Relaxed structures: Ibam SiSe2(010) on Cmc21 Al4CO4(010)

3 cells of SiSe2(010) on 2 of Al4CO4(010), with [001] along [100]; the film is strained by +0.7% and −2.0% in the plane and +1.6% along its normal. The learned potential PET-MAD placed the film on the substrate, for up to three pairs of terminations. DFT then relaxed up to 6 Å on each side of the interface, with the rest of the substrate held and the rest of the film rigid, and the same atoms of each slab alone.

The interface (80 Al, 20 C, 80 O, 48 Se and 24 Si atoms), relaxed in r2SCAN+rVV10:
252
Lattice="5.7319 0 0 0 18.1464 0 0 0 53.76" pbc="T T F"
O 2.862 0.694 6.582
O 2.862 9.767 6.582
C 5.728 2.744 7.096
C 5.728 11.818 7.096
Al 1.529 1.727 7.361
Al 4.195 1.728 7.36
Al 1.529 10.8 7.361
Al 4.195 10.801 7.36
Al 2.863 8.577 8.036
Al 2.863 17.65 8.036
O 2.862 2.646 8.191
O 2.862 11.72 8.191
Al 0.001 4.031 8.403
Al 0.001 13.104 8.403
O 1.36 0.247 8.463
O 4.367 0.248 8.462
O 1.36 9.32 8.463
O 4.367 9.321 8.462
O 2.864 7.087 9.013
O 2.864 16.16 9.013
O 1.375 4.737 9.303
O 4.356 4.735 9.305
O 1.375 13.81 9.303
O 4.356 13.808 9.305
Al 5.729 9.025 9.471
Al 5.729 18.098 9.471
Al 2.865 3.7 9.58
Al 2.865 12.773 9.58
Al 1.549 6.362 10.087
Al 4.18 6.361 10.087
Al 1.549 15.436 10.087
Al 4.18 15.434 10.087
O 5.731 1.394 10.522
C 5.729 7.387 10.487
O 5.731 10.467 10.522
C 5.729 16.46 10.487
O 2.864 5.92 11.295
O 2.864 14.994 11.295
C 2.865 2.945 11.375
C 2.865 12.019 11.375
Al 1.32 1.898 11.667
Al 4.411 1.9 11.668
Al 1.32 10.971 11.667
Al 4.411 10.973 11.668
Al 0 8.337 12.188
Al 0 17.41 12.188
O 1.462 0.299 12.491
O 4.27 0.299 12.491
Al 2.866 4.527 12.533
O 1.462 9.372 12.491
O 4.27 9.372 12.491
Al 2.866 13.601 12.533
O 0 2.708 12.554
O 0 11.781 12.554
O 0 7.245 13.548
O 0 16.318 13.548
O 1.462 4.835 13.611
O 4.27 4.835 13.611
Al 2.866 9.064 13.57
O 1.462 13.909 13.611
O 4.27 13.909 13.611
Al 2.866 18.137 13.57
Al 0 3.8 13.915
Al 0 12.874 13.915
Al 1.311 6.432 14.452
Al 4.421 6.432 14.452
Al 1.311 15.505 14.452
Al 4.421 15.505 14.452
O 2.866 1.405 14.7
C 2.866 7.48 14.708
O 2.866 10.479 14.7
C 2.866 16.553 14.708
C 0 2.943 15.645
C 0 12.017 15.645
O 0 5.942 15.652
O 0 15.015 15.652
Al 1.555 1.895 15.9
Al 4.177 1.895 15.9
Al 1.555 10.968 15.9
Al 4.177 10.968 15.9
Al 2.866 8.337 16.438
Al 2.866 17.41 16.438
O 1.404 0.299 16.741
O 4.327 0.299 16.741
O 1.404 9.372 16.741
O 4.327 9.372 16.741
O 2.866 2.708 16.804
Al 0 4.527 16.782
O 2.866 11.781 16.804
Al 0 13.601 16.782
O 2.866 7.245 17.798
Al 0 9.064 17.82
O 2.866 16.318 17.798
Al 0 18.137 17.82
O 1.404 4.835 17.861
O 4.327 4.835 17.861
O 1.404 13.909 17.861
O 4.327 13.909 17.861
Al 2.866 3.8 18.165
Al 2.866 12.874 18.165
Al 1.555 6.432 18.702
Al 4.177 6.432 18.702
Al 1.555 15.505 18.702
Al 4.177 15.505 18.702
O 0 1.405 18.95
O 0 10.479 18.95
C 0 7.48 18.958
C 0 16.553 18.958
C 2.866 2.943 19.895
O 2.866 5.942 19.902
C 2.866 12.017 19.895
O 2.866 15.015 19.902
Al 1.311 1.895 20.15
Al 4.421 1.895 20.15
Al 1.311 10.968 20.15
Al 4.421 10.968 20.15
Al 0 8.337 20.688
Al 0 17.41 20.688
O 1.462 0.299 20.991
O 4.27 0.299 20.991
Al 2.866 4.527 21.032
O 1.462 9.372 20.991
O 4.27 9.372 20.991
Al 2.866 13.601 21.032
O 0 2.708 21.054
O 0 11.781 21.054
O 0 7.245 22.048
O 0 16.318 22.048
O 1.462 4.835 22.111
O 4.27 4.835 22.111
Al 2.866 9.064 22.07
O 1.462 13.909 22.111
O 4.27 13.909 22.111
Al 2.866 18.137 22.07
Al 0 3.785 22.414
Al 0.001 12.855 22.421
Al 1.313 6.433 22.939
Al 4.41 6.437 22.933
Al 1.317 15.501 22.942
Al 4.421 15.497 22.945
C 2.861 7.482 23.239
C 2.87 16.555 23.216
O 2.87 1.395 23.305
O 2.873 10.454 23.277
C 0 2.863 24.123
O 5.721 5.928 24.079
C 0.011 11.93 24.12
O 0.006 14.98 24.103
Al 1.558 1.849 24.517
Al 4.179 1.847 24.519
Al 1.571 10.922 24.497
Al 4.18 10.923 24.492
Al 2.863 8.255 25.031
Al 2.886 17.331 24.994
Al 5.713 4.499 25.138
Al 0.034 13.54 25.187
O 1.407 0.226 25.297
O 4.366 0.227 25.299
O 1.387 9.303 25.31
O 4.342 9.301 25.303
O 2.879 11.676 25.506
O 2.866 2.579 25.59
O 1.347 4.81 26.139
O 4.359 4.795 26.172
Al 5.726 8.595 26.173
O 1.407 13.808 26.224
O 4.409 13.784 26.245
Al 0.025 17.674 26.169
O 2.922 16.217 26.325
O 2.847 7.184 26.415
Al 2.843 4.057 26.577
Al 2.899 13.022 26.728
Al 1.511 6.282 27.246
Al 1.599 15.346 27.209
Al 4.238 15.33 27.208
Al 4.172 6.274 27.261
C 5.705 7.315 27.497
C 0.053 16.363 27.454
O 2.823 5.225 28.024
O 2.909 14.426 28.091
Se 2.93 11.19 28.615
Se 3.733 17.747 29.239
Se 0.909 2.026 29.549
Se 0.059 13.7 29.641
Si 1.471 12.033 30.235
Si 4.383 12.032 30.241
Se 4.938 5.022 30.289
Se 2.088 7.616 30.27
Si 5.203 0.619 30.634
Si 2.34 0.658 30.691
Se 0.062 10.377 30.866
Si 0.634 6.318 31.468
Si 3.494 6.299 31.48
Se 2.927 12.675 31.844
Se 0.9 17.426 31.789
Se 3.814 1.729 32.058
Se 2.046 5.002 32.657
Se 4.921 7.544 32.737
Se 1.767 2.054 34.963
Se 4.629 4.582 34.969
Se 1.767 8.103 34.963
Se 4.629 10.631 34.969
Se 1.767 14.152 34.963
Se 4.629 16.679 34.969
Si 0.333 3.317 36.197
Si 3.199 3.313 36.2
Si 0.333 9.366 36.197
Si 3.199 9.362 36.2
Si 0.333 15.415 36.197
Si 3.199 15.411 36.2
Se 4.634 2.054 37.433
Se 1.766 4.576 37.434
Se 4.634 8.103 37.433
Se 1.766 10.625 37.434
Se 4.634 14.152 37.433
Se 1.766 16.673 37.434
Se 1.763 1.557 39.868
Se 4.633 5.079 39.862
Se 1.763 7.606 39.868
Se 4.633 11.128 39.862
Se 1.763 13.655 39.868
Se 4.633 17.177 39.862
Si 0.333 0.289 41.099
Si 3.199 0.293 41.096
Si 0.333 6.338 41.099
Si 3.199 6.342 41.096
Si 0.333 12.387 41.099
Si 3.199 12.39 41.096
Se 4.632 1.552 42.333
Se 1.768 5.078 42.332
Se 4.632 7.6 42.333
Se 1.768 11.127 42.332
Se 4.632 13.649 42.333
Se 1.768 17.176 42.332
Se 1.764 2.037 44.776
Se 4.629 4.591 44.773
Se 1.764 8.086 44.776
Se 4.629 10.64 44.773
Se 1.764 14.135 44.776
Se 4.629 16.689 44.773
Si 0.33 3.316 45.995
Si 3.196 3.316 45.994
Si 0.33 9.365 45.995
Si 3.196 9.365 45.994
Si 0.33 15.414 45.995
Si 3.196 15.413 45.994
Se 4.629 2.051 47.224
Se 1.762 4.581 47.222
Se 4.629 8.1 47.224
Se 1.762 10.63 47.222
Se 4.629 14.149 47.224
Se 1.762 16.679 47.222

The strained slab of Ibam SiSe2(010) alone (48 Se and 24 Si atoms), relaxed in r2SCAN+rVV10:
72
Lattice="5.7319 0 0 0 18.1464 0 0 0 30.24" pbc="T T F"
Se 1.769 1.566 6.546
Se 4.645 5.096 6.543
Se 4.638 11.152 6.542
Se 1.776 7.625 6.55
Se 1.77 13.681 6.554
Se 4.638 17.184 6.553
Si 0.338 0.305 7.78
Si 3.204 0.305 7.777
Si 0.345 6.358 7.777
Si 3.21 6.358 7.775
Si 0.339 12.411 7.779
Si 3.204 12.41 7.776
Se 4.636 1.585 8.996
Se 1.78 5.078 8.993
Se 4.643 7.631 8.999
Se 1.773 11.127 8.992
Se 4.637 13.68 9.005
Se 1.773 17.178 9.002
Se 1.778 2.064 11.437
Se 4.64 4.591 11.444
Se 1.778 8.113 11.437
Se 4.64 10.64 11.444
Se 1.778 14.162 11.437
Se 4.64 16.689 11.444
Si 0.344 3.327 12.672
Si 3.21 3.323 12.675
Si 0.344 9.376 12.672
Si 3.21 9.372 12.675
Si 0.344 15.425 12.672
Si 3.21 15.421 12.675
Se 4.645 2.064 13.908
Se 1.777 4.586 13.909
Se 4.645 8.113 13.908
Se 1.777 10.634 13.909
Se 4.645 14.161 13.908
Se 1.777 16.683 13.909
Se 1.774 1.567 16.343
Se 4.644 5.089 16.336
Se 1.774 7.616 16.343
Se 4.644 11.137 16.336
Se 1.774 13.665 16.343
Se 4.644 17.186 16.336
Si 0.344 0.299 17.574
Si 3.21 0.303 17.571
Si 0.344 6.348 17.574
Si 3.21 6.351 17.571
Si 0.344 12.396 17.574
Si 3.21 12.4 17.571
Se 4.643 1.561 18.808
Se 1.779 5.088 18.807
Se 4.643 7.61 18.808
Se 1.779 11.137 18.807
Se 4.643 13.659 18.808
Se 1.779 17.186 18.807
Se 4.64 4.601 21.248
Se 4.64 10.65 21.248
Se 4.64 16.699 21.248
Se 1.775 2.047 21.25
Se 1.775 8.096 21.25
Se 1.775 14.144 21.25
Si 0.341 3.326 22.469
Si 3.207 3.326 22.469
Si 0.341 9.375 22.469
Si 3.207 9.374 22.469
Si 0.341 15.423 22.469
Si 3.207 15.423 22.469
Se 4.641 2.061 23.698
Se 1.773 4.591 23.697
Se 4.641 8.11 23.698
Se 1.773 10.64 23.697
Se 4.641 14.159 23.698
Se 1.773 16.689 23.697
